Relaxed point defects in Sc3C2 (C2/m)

Each is one defect in a periodic cell, named by the atoms that it adds and removes. Nearby atoms may have rearranged, and its site needn't be the most stable one. Unless it was free, the lattice is the bulk crystal's, which may come from another functional.

O in place of one C atom (C19OSc30, net moment 8 μB), relaxed in r2SCAN:
50
Lattice="-3.952 0 8.5612 -5.5405 8.3957 -0.0518 -5.5405 -8.3957 -0.0518" pbc="T T T"
O -11.076 0.003 -0.103
C -5.543 5.074 -0.051
C -5.528 -5.068 -0.049
C -5.541 1.685 -0.044
Sc -9.544 -1.708 0.526
Sc -9.538 1.714 0.514
Sc -4.024 -3.357 0.56
Sc -4.016 0.004 0.571
Sc -4.025 3.361 0.576
C -8.097 -3.348 1.409
C -8.143 0.002 1.405
C -8.099 3.353 1.413
C -2.499 -1.652 1.455
C -2.491 1.659 1.451
Sc -6.719 -1.669 1.944
Sc -6.705 -5.025 1.95
Sc -1.163 -0.002 2.017
Sc -6.726 1.675 1.961
Sc -6.706 5.036 1.971
Sc -8.811 -3.348 3.481
Sc -3.298 -1.659 3.51
Sc -8.839 -0.028 3.486
Sc -3.265 1.694 3.522
Sc -8.853 3.355 3.466
C -7.461 -5.038 4.225
C -7.455 -1.675 4.213
C -13.05 0.003 4.179
C -7.57 1.681 4.248
C -7.561 5.043 4.236
Sc -11.756 -1.69 4.94
Sc -6.171 -3.348 4.995
Sc -6.186 0.034 4.975
Sc -11.724 1.666 4.953
Sc -6.212 3.353 4.98
Sc -13.86 0.007 6.443
Sc -8.318 -5.03 6.49
Sc -8.298 -1.67 6.502
Sc -8.304 1.675 6.518
Sc -8.318 5.031 6.511
C -6.924 -3.348 7.049
C -12.532 -1.654 7.01
C -12.523 1.658 7.006
C -6.881 0.004 7.056
C -6.927 3.353 7.052
Sc -10.997 -3.355 7.885
Sc -5.485 -1.708 7.946
Sc -11.008 0.002 7.891
Sc -5.478 1.713 7.934
Sc -10.999 3.363 7.901
C -9.482 -1.679 8.506
